Relaxed structures from a DFT study of the Ga vacancy at the threading mixed (a+c) dislocation in GaN (P63mc)

They can include metastable forms and reference structures, such as a clean host or a free molecule. Learned potentials proposed many of the starting structures, and made any amorphous part.

The defect in the dipole's cell (Ga335N336, charge -1), relaxed in r2SCAN:
671
Lattice="19.2073 -19.3712 2.4399 18.9034 19.3712 -3.2153 0 0 10.3674" pbc="T T T"
N 16.953 11.989 -1.874
N 21.715 9.213 -1.758
N 20.169 11.982 -1.758
N 23.337 11.993 -1.785
N 15.472 14.833 -1.84
N 18.72 14.765 -1.676
Ga 13.675 10.164 -1.556
N 21.916 14.76 -1.644
N 20.618 17.533 -1.457
N 17.439 17.566 -1.483
Ga 28.038 7.482 -1.423
Ga 16.893 10.117 -1.276
Ga 26.452 10.169 -1.348
Ga 15.335 12.947 -1.332
Ga 24.921 7.425 -1.156
Ga 23.303 10.158 -1.161
Ga 24.937 12.916 -1.179
Ga 18.555 7.35 -1.129
Ga 21.768 7.388 -1.06
Ga 20.117 10.132 -1.141
Ga 18.569 12.898 -1.137
Ga 21.772 12.906 -1.09
Ga 26.627 4.718 -1.006
Ga 17.138 15.697 -1.029
Ga 20.348 15.671 -0.955
Ga 20.351 4.612 -0.889
Ga 23.522 4.649 -0.891
Ga 19.063 18.451 -0.751
Ga 35.323 0.971 -0.695
Ga 32.236 1.245 -0.654
Ga 25.477 1.913 -0.651
Ga 28.591 2.139 -0.705
Ga 19.154 1.821 -0.605
Ga 22.319 1.863 -0.604
N 32.437 4.715 -0.645
Ga 30.303 -0.451 -0.53
Ga 21.069 -0.929 -0.279
Ga 24.23 -0.892 -0.299
Ga 27.355 -0.796 -0.33
Ga 34.093 3.796 -0.313
N 7.061 4.639 -0.297
Ga 12.848 0.539 -0.125
N 10.337 4.573 -0.122
N 8.849 7.395 -0.07
Ga 26.22 -3.629 0.049
Ga 9.873 0.841 0.023
Ga 3.55 0.918 0.023
Ga 6.718 0.912 0.023
N 31.321 -4.405 0.1
N 10.518 10.207 0.099
Ga 5.42 3.695 0.239
N 12.112 7.323 0.216
Ga 16.795 -3.798 0.312
Ga 29.509 -3.572 0.25
Ga 8.637 3.664 0.318
N 29.561 4.818 0.311
Ga 28.019 -6.377 0.383
N 13.697 4.413 0.394
Ga 7.194 6.468 0.439
N 13.72 10.176 0.418
Ga 11.914 3.577 0.549
N 28.017 7.463 0.516
Ga 31.181 3.991 0.597
Ga 10.418 6.413 0.632
N 15.331 7.278 0.593
N 26.419 10.177 0.599
N 15.374 12.965 0.637
Ga 31.274 -6.289 0.721
N 12.2 -4.765 0.717
N 16.919 10.118 0.69
Ga 15.396 -6.585 0.814
N 18.576 7.327 0.835
N 24.915 7.413 0.79
N 20.122 10.131 0.817
N 23.289 10.162 0.79
N 18.572 12.914 0.824
N 24.898 12.942 0.77
N 10.635 -7.425 0.884
N 33.465 -1.675 0.932
N 17.146 4.503 0.943
N 26.673 4.683 0.942
N 21.777 7.371 0.895
Ga 12.077 9.206 0.863
N 21.752 12.924 0.865
N 17.127 15.726 0.934
Ga 13.668 6.287 1.013
Ga 29.648 6.584 0.972
N 20.32 15.702 1.002
N 20.386 4.58 1.072
N 23.558 4.623 1.06
Ga 28.035 9.273 1.101
Ga 13.691 12.059 1.066
N 7.547 -7.386 1.245
Ga 13.844 -4.063 1.176
Ga 33.107 -3.548 1.204
N 28.65 2.076 1.24
Ga 15.275 9.173 1.188
N 19.034 18.494 1.203
Ga 12.273 -6.579 1.324
N 9.22 -4.661 1.265
N 35.344 1.024 1.262
N 32.264 1.29 1.26
N 25.505 1.881 1.303
Ga 16.929 11.982 1.343
N 30.28 -0.492 1.383
N 16.021 1.629 1.364
N 19.18 1.778 1.354
N 22.347 1.834 1.353
Ga 16.959 6.401 1.414
Ga 26.529 6.536 1.387
Ga 18.513 9.199 1.41
Ga 24.89 9.247 1.371
Ga 23.341 11.99 1.449
Ga 15.438 14.804 1.381
Ga 10.684 -9.226 1.504
N 6.154 -4.608 1.493
Ga 21.724 9.224 1.473
Ga 20.155 11.977 1.469
Ga 18.692 14.748 1.546
N 11.199 -1.982 1.56
N 27.356 -0.822 1.602
Ga 15.643 3.498 1.616
Ga 28.337 3.92 1.626
N 34.133 3.865 1.625
Ga 20.204 6.45 1.569
Ga 23.393 6.48 1.561
Ga 21.895 14.746 1.585
N 4.886 -1.833 1.745
N 8.05 -1.848 1.676
N 14.769 -1.362 1.708
N 17.912 -1.06 1.731
N 21.09 -0.966 1.678
N 24.248 -0.92 1.656
Ga 35.117 -0.858 1.685
Ga 25.186 3.738 1.739
Ga 17.414 17.543 1.743
Ga 9.159 -6.498 1.783
Ga 10.826 -3.82 1.844
Ga 32.103 -0.596 1.826
N 12.833 0.568 1.805
Ga 18.836 3.651 1.765
Ga 22.029 3.698 1.801
Ga 20.587 17.515 1.771
N 19.878 -3.753 2.023
N 23.041 -3.712 1.957
N 26.259 -3.659 2.011
N 3.578 0.941 1.978
N 6.744 0.94 1.978
N 9.889 0.882 1.975
Ga 27.176 1.056 2.02
Ga 30.403 1.525 2.033
Ga 33.829 2.024 2.045
N 19.868 -14.726 2.134
N 23.045 -14.728 2.093
Ga 7.759 -3.706 2.13
Ga 17.683 0.825 2.118
Ga 20.822 0.909 2.099
Ga 23.989 0.954 2.078
N 21.609 -11.983 2.235
N 24.812 -11.969 2.235
N 23.259 -9.225 2.247
N 21.62 -6.489 2.183
N 24.818 -6.454 2.177
N 16.773 -3.881 2.25
Ga 4.621 -3.692 2.245
N 29.543 -3.551 2.185
N 5.448 3.719 2.198
N 16.742 -14.657 2.263
N 20.079 -9.25 2.33
N 26.481 -9.193 2.319
N 28.061 -6.383 2.347
Ga 29.034 -1.635 2.294
Ga 14.655 0.576 2.256
N 8.669 3.698 2.281
N 18.448 -11.973 2.368
N 18.467 -6.542 2.357
Ga 19.565 -1.887 2.448
Ga 22.729 -1.84 2.401
Ga 25.895 -1.777 2.403
Ga 12.881 -1.405 2.406
Ga 9.699 -1.003 2.379
Ga 6.509 -0.93 2.438
N 31.15 3.614 2.407
N 7.219 6.487 2.4
Ga 19.587 -18.452 2.477
Ga 16.397 -2.035 2.535
Ga 3.331 -0.924 2.465
N 11.946 3.594 2.507
N 16.918 -9.263 2.578
N 10.455 6.43 2.599
Ga 21.442 -15.685 2.681
N 15.299 -11.951 2.654
N 31.339 -6.29 2.704
Ga 21.5 -4.625 2.692
Ga 24.688 -4.576 2.682
Ga 11.557 1.698 2.709
Ga 2.022 1.846 2.693
Ga 5.194 1.85 2.688
Ga 8.373 1.817 2.712
Ga 32.711 4.699 2.683
Ga 18.288 -15.674 2.758
Ga 23.201 -12.91 2.824
Ga 23.238 -7.37 2.839
N 15.335 -6.556 2.753
Ga 27.97 -4.465 2.843
N 12.114 9.195 2.836
Ga 20.034 -12.925 2.888
Ga 21.683 -10.157 2.911
Ga 24.866 -10.124 2.9
Ga 20.083 -7.416 2.933
Ga 26.447 -7.317 2.909
Ga 18.39 -4.688 2.852
Ga 7.079 4.613 2.925
N 29.631 6.392 2.926
Ga 28.078 -10.111 3.033
N 13.778 -9.232 2.98
N 13.726 -3.776 2.994
N 13.736 6.297 2.992
N 27.996 9.197 3.04
N 13.721 12.06 3.038
Ga 16.904 -12.897 3.086
Ga 18.534 -10.172 3.073
Ga 29.679 -7.267 3.145
Ga 10.347 4.531 3.091
Ga 8.839 7.38 3.145
N 12.179 -11.879 3.178
Ga 16.959 -7.45 3.209
N 33.113 -3.534 3.163
N 15.31 9.167 3.16
N 12.211 -6.522 3.264
Ga 15.317 -4.721 3.318
N 26.491 6.484 3.322
N 24.866 9.223 3.317
Ga 10.486 10.198 3.31
N 16.954 11.991 3.311
Ga 13.787 -12.849 3.444
Ga 15.392 -10.165 3.392
N 10.634 -9.2 3.445
Ga 31.355 -4.409 3.352
N 16.989 6.377 3.381
Ga 12.075 7.298 3.425
N 18.531 9.192 3.372
N 21.722 9.211 3.426
N 20.171 11.981 3.427
N 23.341 11.989 3.399
N 15.472 14.845 3.353
N 15.555 3.52 3.545
N 20.199 6.426 3.527
N 23.37 6.447 3.511
N 18.722 14.766 3.509
N 21.917 14.759 3.54
N 35.102 -0.807 3.637
N 28.371 3.863 3.606
Ga 13.761 4.423 3.641
Ga 13.678 10.165 3.629
Ga 13.837 -7.445 3.651
N 9.103 -6.46 3.726
N 32.089 -0.57 3.748
N 18.793 3.623 3.723
N 25.159 3.696 3.685
Ga 28.134 7.38 3.72
N 20.621 17.535 3.728
N 17.451 17.572 3.703
N 10.733 -3.736 3.78
N 21.992 3.661 3.756
Ga 15.3 7.289 3.804
Ga 26.477 10.137 3.834
Ga 12.268 -10.108 3.853
Ga 30.205 4.581 3.88
Ga 16.896 10.118 3.908
Ga 15.335 12.955 3.853
Ga 12.348 -4.726 3.962
N 23.93 0.91 4.035
N 27.104 1.016 3.978
N 30.277 1.309 3.96
N 33.783 2.094 3.998
Ga 24.955 7.416 4.029
Ga 20.122 10.131 4.043
Ga 23.314 10.152 4.022
Ga 18.571 12.899 4.047
Ga 24.945 12.904 4.004
Ga 10.708 -7.415 4.127
N 7.696 -3.66 4.077
N 17.633 0.791 4.067
N 20.77 0.865 4.053
Ga 26.728 4.723 4.131
Ga 18.561 7.349 4.055
Ga 21.781 7.384 4.123
Ga 21.775 12.904 4.094
N 4.576 -3.656 4.197
N 28.896 -1.729 4.197
Ga 33.461 -1.714 4.187
N 14.621 0.553 4.189
Ga 17.103 4.556 4.157
Ga 17.138 15.702 4.153
Ga 20.349 15.671 4.228
N 12.828 -1.327 4.342
N 9.643 -0.953 4.339
Ga 20.368 4.612 4.294
Ga 23.57 4.645 4.284
N 19.614 -18.423 4.433
N 19.514 -1.937 4.403
N 22.676 -1.887 4.355
N 25.834 -1.831 4.357
N 3.288 -0.885 4.42
N 6.456 -0.886 4.394
Ga 19.067 18.452 4.434
Ga 7.58 -7.39 4.488
Ga 9.252 -4.689 4.508
N 16.395 -2.11 4.486
Ga 35.292 0.994 4.483
Ga 32.141 1.282 4.533
Ga 25.488 1.922 4.541
Ga 28.636 2.086 4.462
N 21.469 -15.661 4.636
N 21.455 -4.661 4.644
N 24.666 -4.609 4.641
Ga 30.325 -0.592 4.611
Ga 15.995 1.711 4.586
Ga 19.157 1.822 4.579
N 1.975 1.886 4.648
N 5.152 1.888 4.644
Ga 22.323 1.867 4.582
N 32.373 4.853 4.554
N 18.316 -15.642 4.71
Ga 6.148 -4.625 4.729
N 11.496 1.778 4.668
N 8.334 1.863 4.67
N 20.038 -12.903 4.839
N 23.216 -12.892 4.78
N 23.222 -7.383 4.794
N 18.318 -4.738 4.797
N 27.988 -4.5 4.815
Ga 11.148 -2.07 4.793
Ga 27.373 -0.786 4.848
N 21.675 -10.151 4.863
N 24.875 -10.12 4.858
N 20.044 -7.429 4.881
N 26.457 -7.33 4.871
Ga 8.019 -1.883 4.902
Ga 14.739 -1.281 4.946
Ga 21.07 -0.927 4.905
Ga 24.231 -0.884 4.886
Ga 33.94 3.83 4.925
N 7.057 4.636 4.887
N 16.894 -12.861 5.029
N 18.508 -10.162 5.018
N 28.104 -10.113 4.999
Ga 4.856 -1.854 4.973
Ga 17.893 -0.998 4.953
N 29.72 -7.287 5.118
Ga 12.849 0.539 5.059
N 10.337 4.571 5.062
N 8.847 7.389 5.113
Ga 18.068 -17.506 5.176
N 16.898 -7.469 5.152
Ga 23.027 -3.677 5.181
Ga 26.256 -3.622 5.222
Ga 9.873 0.841 5.206
Ga 3.545 0.92 5.206
Ga 6.717 0.912 5.207
Ga 23.078 -14.754 5.322
N 15.35 -10.155 5.332
N 15.204 -4.81 5.255
N 31.359 -4.39 5.315
Ga 19.87 -3.713 5.254
N 10.516 10.194 5.282
Ga 19.917 -14.76 5.372
N 13.756 -12.831 5.371
Ga 21.624 -6.463 5.414
Ga 24.808 -6.426 5.402
Ga 5.414 3.694 5.423
N 12.112 7.318 5.399
Ga 16.817 -14.712 5.526
Ga 21.639 -11.995 5.468
Ga 24.822 -11.978 5.459
Ga 23.267 -9.216 5.476
Ga 26.471 -9.184 5.538
Ga 16.796 -3.8 5.496
Ga 29.616 -3.43 5.521
Ga 8.635 3.663 5.502
Ga 18.5 -11.993 5.61
Ga 20.107 -9.243 5.567
N 13.762 -7.477 5.591
Ga 18.493 -6.513 5.596
Ga 28.041 -6.347 5.553
N 13.7 4.41 5.579
Ga 7.191 6.465 5.623
N 13.721 10.17 5.602
Ga 11.914 3.576 5.732
N 28.027 7.407 5.663
N 12.203 -10.141 5.791
Ga 16.973 -9.273 5.819
Ga 10.417 6.41 5.815
N 15.332 7.276 5.777
N 26.425 10.16 5.779
N 15.369 12.964 5.821
Ga 15.374 -11.981 5.899
Ga 31.281 -6.289 5.912
N 12.198 -4.774 5.9
N 16.919 10.118 5.874
Ga 15.396 -6.59 5.998
N 29.847 4.597 6.039
N 18.576 7.327 6.019
N 24.921 7.409 5.977
Ga 12.077 9.201 6.046
N 20.122 10.13 6
N 23.29 10.16 5.972
N 18.571 12.913 6.007
N 21.752 12.923 6.048
N 24.9 12.935 5.953
N 10.641 -7.444 6.067
N 33.499 -1.638 6.143
N 17.146 4.502 6.127
N 26.618 4.69 6.067
N 21.779 7.37 6.078
N 17.12 15.723 6.116
Ga 13.842 -9.273 6.225
N 23.555 4.616 6.238
Ga 13.668 6.286 6.197
Ga 29.653 6.539 6.152
Ga 13.685 12.056 6.247
N 20.317 15.699 6.185
N 20.386 4.579 6.255
Ga 28.039 9.234 6.262
Ga 12.289 -11.945 6.411
N 7.558 -7.407 6.432
N 9.222 -4.669 6.448
Ga 13.843 -4.071 6.358
Ga 33.096 -3.515 6.387
N 30.436 -1.238 6.378
N 35.321 1.033 6.441
N 28.678 1.969 6.4
Ga 15.275 9.172 6.371
N 19.028 18.49 6.388
Ga 12.273 -6.588 6.508
N 32.134 1.303 6.49
N 16.022 1.63 6.548
N 19.184 1.778 6.539
N 22.355 1.831 6.54
N 25.533 1.87 6.504
Ga 16.927 11.983 6.526
Ga 16.959 6.4 6.597
Ga 26.532 6.526 6.572
Ga 18.513 9.199 6.593
Ga 24.891 9.244 6.554
Ga 23.341 11.989 6.631
Ga 15.421 14.805 6.553
Ga 10.702 -9.249 6.692
N 6.157 -4.616 6.677
N 11.201 -1.985 6.744
Ga 28.161 3.787 6.688
Ga 23.392 6.476 6.739
Ga 21.725 9.223 6.655
Ga 20.155 11.976 6.652
Ga 18.688 14.746 6.728
N 24.261 -0.928 6.841
N 27.413 -0.88 6.813
Ga 15.639 3.499 6.796
Ga 20.204 6.45 6.752
Ga 21.894 14.745 6.768
N 8.052 -1.852 6.86
N 4.888 -1.836 6.929
N 14.77 -1.36 6.892
N 17.914 -1.059 6.915
N 21.094 -0.967 6.862
Ga 35.125 -0.855 6.873
Ga 18.834 3.65 6.948
Ga 25.165 3.729 6.93
N 34.001 3.872 6.859
Ga 17.404 17.534 6.925
Ga 9.165 -6.509 6.966
Ga 10.827 -3.824 7.027
Ga 32.033 -0.602 7.015
N 12.833 0.567 6.989
Ga 22.023 3.696 6.983
Ga 20.585 17.512 6.954
N 18.015 -17.456 7.13
N 23.041 -3.715 7.139
N 19.878 -3.753 7.206
N 26.257 -3.689 7.189
N 3.574 0.942 7.162
N 6.743 0.938 7.162
N 9.888 0.88 7.158
Ga 27.212 0.999 7.225
Ga 30.468 2.041 7.219
Ga 33.802 1.998 7.204
N 30.682 4.056 7.223
N 19.846 -14.728 7.323
N 23.036 -14.73 7.278
Ga 7.762 -3.711 7.313
Ga 17.684 0.826 7.301
Ga 20.826 0.908 7.283
Ga 24 0.947 7.261
N 21.602 -11.986 7.42
N 24.807 -11.976 7.418
N 23.255 -9.23 7.431
N 21.617 -6.491 7.366
N 24.812 -6.465 7.361
N 16.772 -3.88 7.433
Ga 4.624 -3.696 7.428
Ga 14.655 0.577 7.439
N 5.442 3.719 7.382
N 16.679 -14.67 7.475
N 20.075 -9.252 7.514
N 26.473 -9.213 7.5
N 18.466 -6.539 7.54
N 28.044 -6.44 7.519
N 29.537 -3.694 7.483
N 8.666 3.697 7.465
N 18.436 -11.975 7.555
Ga 19.567 -1.887 7.631
Ga 22.733 -1.843 7.584
Ga 25.905 -1.803 7.576
Ga 29.069 -1.749 7.564
Ga 12.883 -1.409 7.59
Ga 9.7 -1.005 7.562
Ga 3.333 -0.925 7.649
Ga 6.51 -0.932 7.622
N 7.216 6.485 7.584
Ga 19.574 -18.445 7.66
Ga 16.398 -2.034 7.718
N 11.945 3.593 7.69
Ga 32.446 4.706 7.699
N 15.28 -11.927 7.845
N 16.916 -9.255 7.762
N 10.453 6.428 7.783
Ga 18.247 -15.67 7.947
Ga 21.428 -15.684 7.866
N 15.332 -6.553 7.937
N 31.337 -6.316 7.887
Ga 21.498 -4.626 7.874
Ga 24.679 -4.587 7.862
Ga 11.556 1.697 7.892
Ga 2.017 1.846 7.877
Ga 5.192 1.849 7.872
Ga 8.372 1.816 7.896
Ga 23.195 -12.913 8.008
Ga 23.232 -7.376 8.022
Ga 18.39 -4.687 8.035
Ga 27.923 -4.552 8.016
N 12.112 9.194 8.02
Ga 20.022 -12.926 8.073
Ga 21.678 -10.16 8.095
Ga 24.859 -10.134 8.083
Ga 20.08 -7.417 8.117
Ga 26.433 -7.345 8.089
Ga 7.076 4.612 8.108
N 29.515 6.61 8.076
Ga 28.075 -10.119 8.216
N 13.767 -9.229 8.165
N 13.723 -3.774 8.174
N 13.733 6.297 8.175
N 27.961 9.251 8.209
N 13.715 12.059 8.223
Ga 16.874 -12.896 8.263
Ga 18.526 -10.173 8.257
Ga 29.675 -7.284 8.326
N 33.083 -3.534 8.346
Ga 10.345 4.53 8.274
Ga 8.837 7.378 8.329
N 15.307 9.167 8.344
N 12.145 -11.869 8.359
Ga 16.958 -7.445 8.394
N 12.205 -6.521 8.448
Ga 15.315 -4.718 8.501
Ga 31.294 -4.417 8.499
N 26.461 6.487 8.522
N 24.855 9.231 8.502
Ga 10.483 10.194 8.494
Ga 13.749 -12.847 8.644
Ga 15.387 -10.156 8.578
N 10.624 -9.199 8.631
N 28.066 3.742 8.613
N 16.984 6.377 8.564
Ga 12.073 7.298 8.609
N 18.528 9.192 8.556
N 15.549 3.52 8.726
N 20.19 6.425 8.71
N 23.348 6.447 8.691
Ga 13.832 -7.443 8.834
N 35.084 -0.818 8.827
Ga 13.757 4.423 8.824
Ga 29.595 4.843 8.758
N 9.099 -6.46 8.908
N 32.038 -0.549 8.949
N 18.782 3.621 8.906
N 21.963 3.655 8.938
N 25.086 3.689 8.88
Ga 12.255 -10.107 9.038
N 10.73 -3.736 8.964
Ga 15.297 7.289 8.987
Ga 12.346 -4.725 9.146
N 30.345 1.549 9.119
N 33.84 2.078 9.146
N 20.767 0.861 9.236
N 23.925 0.896 9.216
N 27.116 0.986 9.176
Ga 10.702 -7.415 9.312
N 7.695 -3.66 9.259
Ga 33.422 -1.732 9.338
N 17.631 0.79 9.251
Ga 17.096 4.556 9.339
N 4.576 -3.659 9.38
N 14.619 0.552 9.373
N 22.674 -1.893 9.538
N 25.835 -1.851 9.529
N 28.974 -1.727 9.492
N 12.827 -1.327 9.526
N 9.642 -0.953 9.523
N 19.603 -18.418 9.618
N 19.513 -1.939 9.586
N 3.287 -0.887 9.604
N 6.455 -0.886 9.578
Ga 7.582 -7.401 9.667
Ga 9.25 -4.69 9.691
N 16.395 -2.11 9.669
N 21.451 -15.66 9.82
N 21.448 -4.665 9.827
N 24.648 -4.619 9.824
Ga 15.993 1.711 9.769
N 1.982 1.884 9.831
N 5.155 1.888 9.828
N 18.27 -15.636 9.898
Ga 6.149 -4.629 9.911
N 11.495 1.779 9.851
N 8.335 1.863 9.853
N 20.024 -12.905 10.023
N 23.209 -12.894 9.963
N 21.669 -10.155 10.047
N 24.869 -10.126 10.042
N 23.215 -7.389 9.978
N 18.316 -4.74 9.981
N 27.914 -4.552 9.984
Ga 11.147 -2.07 9.976
N 20.04 -7.433 10.065
N 26.443 -7.346 10.056
Ga 8.019 -1.883 10.086
Ga 14.739 -1.28 10.129
Ga 17.892 -0.998 10.136
N 16.863 -12.863 10.207
N 18.5 -10.167 10.202
N 28.099 -10.117 10.183
Ga 4.856 -1.857 10.156
N 16.895 -7.47 10.337
N 29.707 -7.293 10.303
Ga 18.055 -17.503 10.361
N 15.202 -4.805 10.438
Ga 19.866 -3.714 10.438
Ga 23.017 -3.681 10.367
Ga 23.069 -14.755 10.504
N 15.339 -10.156 10.52
Ga 19.893 -14.761 10.551
N 13.699 -12.804 10.605
Ga 24.818 -11.982 10.644
Ga 21.619 -6.467 10.598
Ga 24.799 -6.433 10.587
Ga 16.749 -14.714 10.69
Ga 21.63 -11.998 10.651
Ga 20.101 -9.248 10.75
Ga 23.262 -9.22 10.66
Ga 26.464 -9.194 10.724
Ga 18.482 -12.001 10.789
N 13.762 -7.466 10.774
Ga 18.491 -6.515 10.781
N 12.19 -10.104 10.978
Ga 16.966 -9.276 11.002
Ga 15.352 -11.987 11.079
Ga 13.839 -9.259 11.407
Ga 12.256 -11.891 11.611
N 18.031 -17.461 12.314
